Relaxed structures: P63/mmc Hf(10-11) on Cm B4C(010)

4 cells of Hf(10-11) on 2 of B4C(010), with [01-1-1] along [101]; the film is strained by +4.9% and +1.0% in the plane and −2.0% along its normal. The learned potential PET-MAD placed the film on the substrate, for up to three pairs of terminations. DFT then relaxed up to 6 Å on each side of the interface, with the rest of the substrate held and the rest of the film rigid, and the same atoms of each slab alone.

The strained slab of P63/mmc Hf(10-11) alone (Hf40), relaxed in r2SCAN+rVV10:
40
Lattice="0.8306 7.6664 0 -10.0826 0 0 0 0 23.04" pbc="T T F"
Hf -1.65 1.363 6.65
Hf -6.276 5.196 6.65
Hf -9.005 3.279 6.653
Hf -3.549 7.112 6.653
Hf -7.216 0.587 7.097
Hf -4.48 2.509 7.097
Hf -1.759 4.42 7.097
Hf -9.106 6.342 7.097
Hf -9.625 1.266 8.9
Hf -6.898 3.182 8.899
Hf -4.169 5.099 8.9
Hf -1.442 7.015 8.899
Hf -5.125 0.53 9.374
Hf -2.397 2.445 9.374
Hf 0.332 4.364 9.374
Hf -7.023 6.279 9.374
Hf -7.485 1.067 11.295
Hf -4.757 2.983 11.295
Hf -2.028 4.9 11.295
Hf 0.7 6.816 11.295
Hf -2.991 0.371 11.743
Hf -0.262 2.288 11.743
Hf -7.617 4.204 11.743
Hf -4.888 6.121 11.743
Hf -5.384 0.941 13.654
Hf -2.656 2.857 13.654
Hf 0.072 4.774 13.654
Hf -7.282 6.691 13.654
Hf -0.871 0.219 14.173
Hf -8.225 2.135 14.173
Hf -5.497 4.052 14.173
Hf -2.768 5.969 14.173
Hf -3.329 0.896 15.933
Hf -0.601 2.812 15.933
Hf -7.955 4.729 15.933
Hf -5.227 6.646 15.933
Hf -8.873 0.145 16.369
Hf -6.145 2.062 16.369
Hf -3.417 3.979 16.369
Hf -0.688 5.895 16.369

The interface (B144C36Hf40), relaxed in r2SCAN+rVV10:
220
Lattice="0.8306 7.6664 0 -10.0826 0 0 0 0 40.32" pbc="T T F"
B -8.148 0.155 6.506
B -3.107 0.155 6.506
B -8.437 1.666 6.754
B -3.396 1.666 6.754
B -9.61 0.518 7.135
B -4.569 0.518 7.135
B -7.136 6.344 7.248
B -2.095 6.344 7.248
B -7.037 1.214 7.599
B -1.996 1.214 7.599
C -7.85 2.494 7.9
C -2.809 2.494 7.9
C -5.767 0.466 7.991
C -0.726 0.466 7.991
B -5.606 6.657 8.044
B -0.565 6.657 8.044
B -7.181 3.897 8.055
B -2.14 3.897 8.055
C -8.033 5.29 8.052
C -2.992 5.29 8.052
B -4.647 5.214 8.164
B 0.395 5.214 8.164
B -5.651 4.025 8.928
B -0.61 4.025 8.928
B -7.118 6.535 9
B -2.076 6.535 9
B -5.028 1.012 9.349
B 0.013 1.012 9.349
B -8.519 1.953 9.339
B -3.478 1.953 9.339
B -7.12 4.85 9.507
B -2.079 4.85 9.507
B -5.651 5.741 9.516
B -0.61 5.741 9.516
B -8.549 0.205 9.886
B -3.508 0.205 9.886
B -5.026 2.73 9.87
B 0.015 2.73 9.87
B -5.047 0.014 10.796
B -0.006 0.014 10.796
B -7.539 1.423 10.775
B -2.498 1.423 10.775
C -5.902 1.492 10.776
C -0.86 1.492 10.776
B -8.513 2.927 10.792
B -3.472 2.927 10.792
C -7.85 4.367 10.834
C -2.809 4.367 10.834
B -8.925 5.31 10.836
B -3.884 5.31 10.836
C -4.933 6.282 10.824
C 0.108 6.282 10.824
B -8.553 0.189 11.703
B -3.511 0.189 11.703
B -5.011 2.734 11.694
B 0.03 2.734 11.694
B -5.003 1.016 12.23
B 0.039 1.016 12.23
B -8.547 1.923 12.216
B -3.506 1.923 12.216
B -7.108 4.849 12.153
B -2.067 4.849 12.153
B -5.611 5.756 12.167
B -0.57 5.756 12.167
B -5.617 4.022 12.681
B -0.575 4.022 12.681
B -7.117 6.567 12.69
B -2.075 6.567 12.69
C -5.735 0.557 13.59
C -0.693 0.557 13.59
B -6.824 1.486 13.59
B -1.782 1.486 13.59
C -7.887 2.435 13.59
C -2.846 2.435 13.59
B -7.147 3.832 13.59
B -2.106 3.832 13.59
C -8.003 5.339 13.59
B -4.614 5.252 13.59
C -2.962 5.339 13.59
B 0.427 5.252 13.59
B -5.578 6.772 13.59
B -0.537 6.772 13.59
B -5.617 4.022 14.498
B -0.575 4.022 14.498
B -7.117 6.567 14.49
B -2.075 6.567 14.49
B -5.003 1.016 14.949
B 0.039 1.016 14.949
B -8.547 1.923 14.963
B -3.506 1.923 14.963
B -7.108 4.849 15.026
B -2.067 4.849 15.026
B -5.611 5.756 15.012
B -0.57 5.756 15.012
B -8.553 0.189 15.477
B -3.511 0.189 15.477
B -5.011 2.734 15.485
B 0.03 2.734 15.485
B -7.55 1.418 16.386
B -2.509 1.418 16.386
C -5.897 1.506 16.386
C -0.856 1.506 16.386
B -8.514 2.938 16.386
B -3.473 2.938 16.386
C -7.84 4.39 16.386
C -2.799 4.39 16.386
B -8.929 5.319 16.386
B -3.888 5.319 16.386
C -4.951 6.268 16.386
C 0.09 6.268 16.386
B -4.211 7.665 16.386
B 0.83 7.665 16.386
B -8.553 0.189 17.294
B -3.511 0.189 17.294
B -5.011 2.734 17.286
B 0.03 2.734 17.286
B -7.108 4.849 17.745
B -2.067 4.849 17.745
B -5.003 1.016 17.822
B 0.039 1.016 17.822
B -8.547 1.923 17.808
B -3.506 1.923 17.808
B -5.611 5.756 17.759
B -0.57 5.756 17.759
B -5.617 4.022 18.273
B -0.575 4.022 18.273
B -7.117 6.567 18.281
B -2.075 6.567 18.281
C -0.676 0.55 19.136
C -5.731 0.534 19.173
B -6.817 1.475 19.196
B -1.775 1.471 19.193
C -7.876 2.432 19.185
C -2.849 2.411 19.179
B -7.159 3.834 19.171
B -2.108 3.82 19.171
B -4.606 5.236 19.178
C -8.004 5.35 19.197
C -2.962 5.328 19.196
B 0.431 5.267 19.222
B -5.574 6.761 19.175
B -0.547 6.774 19.211
B -5.637 4.008 20.047
B -0.579 4.026 20.063
B -7.081 6.594 20.123
B -2.095 6.553 20.136
B 0.084 1.006 20.451
B -3.525 1.863 20.535
B -5.035 0.917 20.562
B -8.547 1.967 20.576
B -2.066 4.815 20.607
B -7.139 4.882 20.604
B -5.569 5.707 20.576
B -0.563 5.779 20.682
B -5.044 2.69 20.986
B -0.039 2.751 21.076
B -3.563 0.133 21.188
B -8.553 0.216 21.161
C -0.904 1.419 21.66
B -0.078 0.092 21.891
B -2.443 1.324 21.854
C -5.959 1.544 21.857
B -3.455 2.82 21.947
B -8.539 3.043 21.937
C -4.807 6.032 21.926
B -7.568 1.518 21.987
C -2.682 4.242 21.984
C -7.842 4.573 22.027
B -4.317 7.577 22.098
C 0.017 6.383 22.179
B -9.323 5.029 22.485
B -3.506 5.428 22.626
B -5.024 2.65 22.708
B -5.07 4.595 22.687
B 0.019 3.505 22.781
B -1.526 4.164 22.996
B -6.715 4.945 23.093
B -0.778 6.601 23.585
Hf -8.205 6.763 23.73
Hf -3.52 0.384 23.783
Hf -0.81 1.6 23.946
B -5.789 3.672 23.889
B -2.286 5.697 24.052
Hf -6.354 1.328 24.241
Hf -8.119 3.473 24.167
Hf -3.461 3.474 24.316
Hf -5.127 6.072 24.374
Hf -0.531 4.458 24.973
Hf -0.498 7.221 26.104
Hf -8.771 1.462 26.354
Hf -5.836 3.58 26.408
Hf -3.112 5.477 26.549
Hf -4.22 0.881 26.791
Hf -1.607 2.568 26.86
Hf -8.558 4.895 26.963
Hf -6.058 6.733 27.024
Hf -6.543 1.484 28.789
Hf -3.815 3.401 28.789
Hf -1.087 5.317 28.789
Hf -8.441 7.234 28.789
Hf -2.049 0.788 29.238
Hf -9.403 2.705 29.238
Hf -6.675 4.622 29.238
Hf -3.946 6.538 29.238
Hf -4.443 1.359 31.148
Hf -1.714 3.275 31.148
Hf -9.069 5.192 31.148
Hf -6.34 7.108 31.148
Hf -10.012 0.636 31.668
Hf -7.283 2.553 31.668
Hf -4.555 4.47 31.668
Hf -1.827 6.386 31.668
Hf -2.387 1.313 33.428
Hf 0.341 3.23 33.428
Hf -7.013 5.147 33.428
Hf -4.285 7.063 33.428
Hf -7.931 0.563 33.863
Hf -5.203 2.48 33.863
Hf -2.475 4.396 33.863
Hf 0.253 6.313 33.863
